Relaxed surfaces of RhAuAg2S4 (Pbam)

Miller indices refer to the conventional cell with roughly a = 7.1 Å, b = 12.6 Å, c = 3.5 Å. A slab's termination, or an adsorbate's site, needn't be the most stable one. Unless it was free, the lattice is the bulk crystal's, which may come from another functional.

A (100) slab (8 Ag, 4 Au, 4 Rh and 16 S atoms), relaxed in r2SCAN:
32
Lattice="3.5376 0 0 0 12.3729 0 0 0 29.8819" pbc="T T F"
S 3.498 0.352 7.95
Ag 3.052 2.65 8.408
S 1.986 4.766 8.977
Au 1.721 12.279 9.486
Rh 0.169 6.186 9.812
S 1.948 7.675 10.009
Ag 1.548 3.045 10.696
S 3.487 11.594 10.913
Ag 1.845 9.203 11.826
S 0.117 5.42 11.879
S 1.683 1.678 12.658
Rh 3.461 0.132 13.089
Au 1.878 6.342 13.205
S 1.699 10.95 13.512
Ag 1.775 3.393 14.368
S 0.104 7.195 14.568
S 3.448 1.008 15.274
Ag 1.777 9.579 15.474
S 1.853 4.764 16.33
Au 1.674 0.155 16.637
Rh 0.091 6.318 16.753
S 1.869 7.865 17.184
Ag 1.706 3.017 18.015
S 3.435 11.606 17.963
S 0.065 5.407 18.928
Ag 2.004 9.232 19.146
S 1.604 1.488 19.833
Rh 3.383 -0.001 20.03
Au 1.83 6.092 20.355
S 1.566 10.952 20.865
Ag 0.5 8.836 21.434
S 0.054 6.538 21.892

A (110) slab (8 Ag, 4 Au, 4 Rh and 16 S atoms), relaxed in r2SCAN with the first 13 atoms held:
32
Lattice="3.5376 0 0 0 14.3003 0 0 0 26.454" pbc="T T F"
Ag 1.769 12.12 11.04
Au 1.769 1.838 11.443
Au 1.769 8.988 11.443
Ag 1.769 5.856 11.846
S 0 3.25 12.211
S 0 8.952 13.05
S 1.769 11.901 13.404
Ag 1.769 14.231 13.96
S 1.769 5.179 14.144
Rh 0 3.635 14.544
Rh 0 10.785 14.544
S 1.769 2.091 14.945
Ag 1.769 7.34 15.129
S 1.769 8.322 7.254
Ag 1.769 10.672 7.723
S 1.769 1.562 7.981
Rh 0 0.148 8.534
Rh 0 7.371 8.477
S 1.769 12.836 8.727
Ag 1.769 3.774 8.859
S 1.769 6.098 9.458
S 0 9.088 9.85
S 0 0.415 10.721
S 1.77 9.702 15.844
S 0.001 12.699 15.904
S 3.537 3.945 16.871
Ag 3.534 8.305 17.22
Au 1.769 13.108 17.414
Ag 0.001 1.628 17.632
Au 1.768 5.255 17.768
S 3.536 6.467 18.796
S 0.001 13.831 18.828

A (210) slab (12 Ag, 6 Au, 6 Rh and 24 S atoms), relaxed in r2SCAN with the first 22 atoms held:
48
Lattice="3.5376 0 0 0 25.7636 0 0 0 27.5486" pbc="T T F"
S 0 14.455 11.933
S 1.769 7.34 12.12
Rh 0 8.935 12.103
S 1.769 10.531 12.086
Au 1.769 21.817 12.103
S 0 3.415 12.273
S 1.769 17.232 12.986
S 0 23.003 13.189
Ag 1.769 25.62 13.462
Ag 1.769 12.39 13.563
Au 1.769 2.993 13.825
Rh 0 15.875 13.825
Ag 1.769 19.36 14.087
Ag 1.769 6.13 14.188
S 0 8.747 14.461
S 1.769 14.518 14.663
S 0 2.571 15.376
Au 1.769 9.933 15.546
Rh 0 22.815 15.546
S 1.769 24.41 15.53
S 1.769 21.219 15.563
S 0 17.295 15.716
Ag 3.108 17.104 8.541
S 1.897 19.236 8.553
S 1.865 22.351 8.682
S 0.008 14.77 8.78
Rh 0.081 20.856 8.892
S 1.774 3.312 9.574
Ag 1.841 24.279 10.07
Au 1.771 14.751 10.38
Rh 0.004 2.089 10.53
Ag 1.772 5.475 10.632
Ag 1.61 17.993 10.703
S 0.016 20.596 11.073
S 1.776 0.63 11.19
Ag 2.954 12.928 16.077
S 1.813 5.294 16.439
S 0.002 10.773 16.915
Ag 1.603 0.558 16.99
Rh 0.035 3.934 17.088
Au 1.769 17.369 17.263
S 0.01 22.54 17.876
Ag 0.014 20.103 18.069
S 1.849 2.712 18.246
S 0 17.797 18.794
Au 1.781 23.597 19.062
Ag 3.169 0.877 19.268
S 0.014 24.528 20.354

A (010) slab (8 Ag, 4 Au, 4 Rh and 16 S atoms), relaxed in r2SCAN with the first 14 atoms held:
32
Lattice="7.0751 0 0 0 7.1701 0 0 0 26.073" pbc="T T F"
Ag 1.769 1.222 10.949
Ag 5.306 1.222 10.949
Ag 1.769 4.807 11.312
Ag 5.306 4.807 11.312
S 1.769 6.742 12.687
S 5.306 6.742 12.687
S 0 2.212 13.386
S 3.538 2.212 13.386
Rh 0 0 14.224
Rh 3.538 0 14.224
Au 1.769 3.585 14.224
Au 5.306 3.585 14.224
S 0 4.958 15.061
S 3.538 4.958 15.061
S 0 1.417 7.309
S 3.538 1.417 7.31
Au 1.769 7.144 8.057
Au 5.306 7.144 8.057
Rh 0 3.489 8.239
Rh 3.538 3.49 8.24
S 0 5.77 8.869
S 3.538 5.771 8.871
S 1.769 3.154 9.571
S 5.307 3.154 9.571
S 1.768 0.408 15.794
S 5.307 0.408 15.794
Ag 2.026 2.365 17.123
Ag 5.049 2.365 17.123
Ag 1.966 5.746 17.354
Ag 5.109 5.746 17.354
S 2.464 3.954 18.861
S 4.611 3.954 18.861
